Relaxed structures from a DFT study of C on O's site next to C on Si's site in SiO2 (P3221)

They can include metastable forms, forms that only their symmetry keeps from distorting, and reference structures, such as a clean host or a free molecule. Many lattices were held, and may come from another functional. Learned potentials proposed many of the starting structures, and made any amorphous part.

A supercell with the defect (2 C, 95 O and 47 Si atoms, charge -1, net moment 1 μB), relaxed in HSE06:
144
Lattice="-12.2981 4.2602 0 -2.4596 -12.7805 0 7.3788 4.2602 10.8321" pbc="T T T"
Si -13.461 -6.221 0.014
Si -8.571 -6.231 0.003
Si -6.112 -2.008 0.042
Si -1.131 -2.017 0.026
O -4.59 -10.242 0.625
O -2.185 -6.127 0.593
O -7.102 -6.014 0.633
O -9.553 -1.81 0.637
O -7.043 2.453 0.647
O -12.08 -5.783 0.725
O -4.644 -1.777 0.658
O -11.993 2.415 0.728
O -4.653 -6.826 1.103
O -12.026 -2.56 1.115
O -9.514 1.704 1.124
O -2.158 -11 1.18
O -9.619 -6.548 1.172
O -2.172 -2.495 1.158
O -7.119 -2.444 1.223
O -4.566 1.819 1.196
Si -3.617 -10.762 1.804
Si -1.167 -6.557 1.777
Si -6.086 -6.527 1.774
Si -3.624 -2.267 1.801
Si -6.029 2.03 1.823
Si -11.02 -6.184 1.92
Si -8.577 -2.163 1.875
Si -10.925 1.972 1.859
O -6.613 -7.889 2.445
O -4.102 -3.66 2.443
O -1.704 0.632 2.419
O -1.717 -7.906 2.457
O -11.505 -7.622 2.518
O -6.469 0.657 2.519
O -11.383 0.628 2.626
O -9.102 -3.392 2.728
O -8.511 -0.881 2.844
O -5.975 -5.41 2.929
O -1.06 -5.367 2.859
O 1.522 -1.074 2.907
O -3.566 -9.668 2.988
O -10.894 -5.075 3.048
O -3.566 -1.141 2.953
O -6.031 3.173 2.956
Si -7.533 -8.499 3.619
Si -2.628 -8.524 3.63
Si -5.061 -4.267 3.589
Si -2.604 -0.02 3.588
Si -7.508 0.089 3.613
Si -9.933 4.374 3.596
Si -0.082 -4.377 3.67
Si -10.057 -3.866 3.995
O -5.994 -3.11 4.195
O -8.448 -7.384 4.303
O -3.58 -7.386 4.26
O 0.739 -7.345 4.313
O -1.023 -3.241 4.332
O -3.519 1.1 4.291
O 1.335 1.144 4.284
O -8.396 1.259 4.266
O -1.64 -0.695 4.685
O -4.12 3.617 4.736
O -1.719 -9.142 4.807
O -4.151 -4.88 4.771
O -6.654 -0.64 4.767
O -9.001 3.749 4.764
O 0.754 -5.102 4.857
O -9.2 -4.949 4.894
C 1.078 -6.405 5.283
Si -3.633 -6.262 5.416
C -9.754 -2.408 5.442
Si -6.122 -2.029 5.386
Si -1.148 -2.049 5.403
Si -3.607 2.255 5.411
Si 1.305 2.271 5.435
Si -8.513 2.368 5.426
Si -8.589 -6.281 5.473
O -2.166 -6.03 6.03
O -2.154 2.534 6.044
O -7.125 -6.022 6.12
O -4.672 -1.782 6.054
O 0.283 -1.742 6.064
O 2.756 2.502 6.092
O -7.07 2.593 6.103
O 0.376 -6.668 6.484
O -7.138 -2.562 6.505
O -2.193 -2.489 6.55
O -4.639 -6.74 6.581
O 2.752 -2.409 6.558
O -4.622 1.775 6.57
O 0.307 1.75 6.592
O -7.093 5.917 6.639
Si -8.694 -2.337 6.952
Si -1.087 -6.49 7.138
Si -6.088 -6.507 7.249
Si -3.646 -2.26 7.2
Si 1.295 -2.222 7.221
Si -6.074 2.014 7.231
Si -1.151 2.027 7.2
Si 3.758 1.994 7.254
O -1.573 -7.875 7.837
O -6.622 0.623 7.816
O -1.709 0.653 7.815
O 3.265 -7.876 7.904
O -4.131 -3.641 7.868
O 0.777 -3.586 7.887
O 3.189 0.645 7.917
O -4.115 4.879 7.897
O 3.67 -5.314 8.003
O -1.056 -5.381 8.319
O -3.563 -1.129 8.347
O -1.042 3.16 8.339
O -5.983 -5.402 8.423
O 1.328 -1.113 8.387
O -5.974 3.097 8.421
O 3.864 3.116 8.409
Si -7.658 -0.072 8.849
Si 2.351 -8.523 9.044
Si -0.156 -4.248 9.022
Si -2.614 0.007 8.98
Si -0.072 4.276 8.978
Si -5.019 -4.275 9.057
Si 2.274 -0.008 9.066
Si -5.049 4.25 9.052
O 3.759 -3.185 9.583
O -3.552 1.136 9.637
O -1.019 5.397 9.634
O 1.395 -7.416 9.724
O -1.119 -3.166 9.739
O -5.986 5.386 9.698
O -5.895 -3.151 9.779
O 1.327 1.087 9.762
O -6.776 -0.764 10.017
O -1.629 -0.612 10.088
O -4.057 -4.914 10.178
O 0.797 -4.894 10.154
O 3.237 -0.679 10.171
O -4.12 3.63 10.214
O 0.816 3.621 10.156
O 5.763 3.628 10.195
Si 1.332 -6.249 10.829
Si 3.739 -2.089 10.772
Si -3.623 2.224 10.826
Si -1.113 6.48 10.821
